Relaxed surfaces of BaLa3Ga4 (Pmmn)

Miller indices refer to the conventional cell with roughly a = 4.6 Å, b = 4.3 Å, c = 23.6 Å. A slab's termination, or an adsorbate's site, needn't be the most stable one. Unless it was free, the lattice is the bulk crystal's, which may come from another functional.

A (001) slab (2 Ba, 8 Ga and 6 La atoms), relaxed in RPBE:
16
Lattice="4.3691 0 0 0 4.6531 0 0 0 37.1948" pbc="T T F"
Ba 3.277 3.49 7.939
Ga 1.092 1.163 9.263
Ga 3.277 1.163 10.76
La 1.092 3.49 11.543
La 3.277 1.163 14.097
Ga 1.092 3.49 14.915
Ga 3.277 3.49 16.502
La 1.092 1.163 17.321
La 3.277 3.49 19.874
Ga 1.092 1.163 20.693
Ga 3.277 1.163 22.28
La 1.092 3.49 23.098
La 3.277 1.163 25.652
Ga 1.092 3.49 26.435
Ga 3.277 3.49 27.932
Ba 1.092 1.163 29.256

A (001) slab with H added as an adsorbate (4 Ba, 16 Ga, 1 H and 12 La atoms), relaxed in RPBE with the first 26 atoms held:
33
Lattice="4.3691 4.6531 0 -4.3691 4.6531 0 0 0 37.1948" pbc="T T F"
Ba -1.092 3.49 6.689
Ba 3.277 3.49 6.689
Ga 1.092 1.163 8.013
Ga 1.092 5.816 8.013
Ga -1.092 1.163 9.51
Ga -1.092 5.816 9.51
La -3.277 3.49 10.293
La 1.092 3.49 10.293
La -1.092 1.163 12.847
La -1.092 5.816 12.847
Ga -3.277 3.49 13.665
Ga 1.092 3.49 13.665
Ga -1.092 3.49 15.252
Ga 3.277 3.49 15.252
La 1.092 1.163 16.071
La 1.092 5.816 16.071
La -1.092 3.49 18.624
La 3.277 3.49 18.624
Ga 1.092 1.163 19.443
Ga 1.092 5.816 19.443
Ga -1.092 1.163 21.03
Ga -1.092 5.816 21.03
La -3.277 3.49 21.848
La 1.092 3.49 21.848
La -1.092 1.163 24.402
La -1.092 5.816 24.402
Ga 1.108 3.485 25.21
Ga 1.076 8.138 25.21
Ga -1.092 3.503 26.589
Ga 3.277 3.495 26.723
Ba 1.08 1.177 27.985
Ba 1.105 5.83 27.985
H -1.092 3.417 28.369

A (001) slab with H added as an adsorbate (4 Ba, 16 Ga, 1 H and 12 La atoms), relaxed in RPBE with the first 26 atoms held:
33
Lattice="4.3691 4.6531 0 -4.3691 4.6531 0 0 0 37.1948" pbc="T T F"
Ba -1.092 3.49 6.689
Ba 3.277 3.49 6.689
Ga 1.092 1.163 8.013
Ga 1.092 5.816 8.013
Ga -1.092 1.163 9.51
Ga -1.092 5.816 9.51
La -3.277 3.49 10.293
La 1.092 3.49 10.293
La -1.092 1.163 12.847
La -1.092 5.816 12.847
Ga -3.277 3.49 13.665
Ga 1.092 3.49 13.665
Ga -1.092 3.49 15.252
Ga 3.277 3.49 15.252
La 1.092 1.163 16.071
La 1.092 5.816 16.071
La -1.092 3.49 18.624
La 3.277 3.49 18.624
Ga 1.092 1.163 19.443
Ga 1.092 5.816 19.443
Ga -1.092 1.163 21.03
Ga -1.092 5.816 21.03
La -3.277 3.49 21.848
La 1.092 3.49 21.848
La -1.092 1.163 24.402
La -1.092 5.816 24.402
Ga -3.276 3.489 25.176
Ga 1.091 3.49 25.178
Ga -1.093 3.465 26.612
Ga 3.276 3.51 26.603
Ba -3.132 5.82 28.169
Ba 0.949 5.822 28.169
H -1.09 5.85 29.691
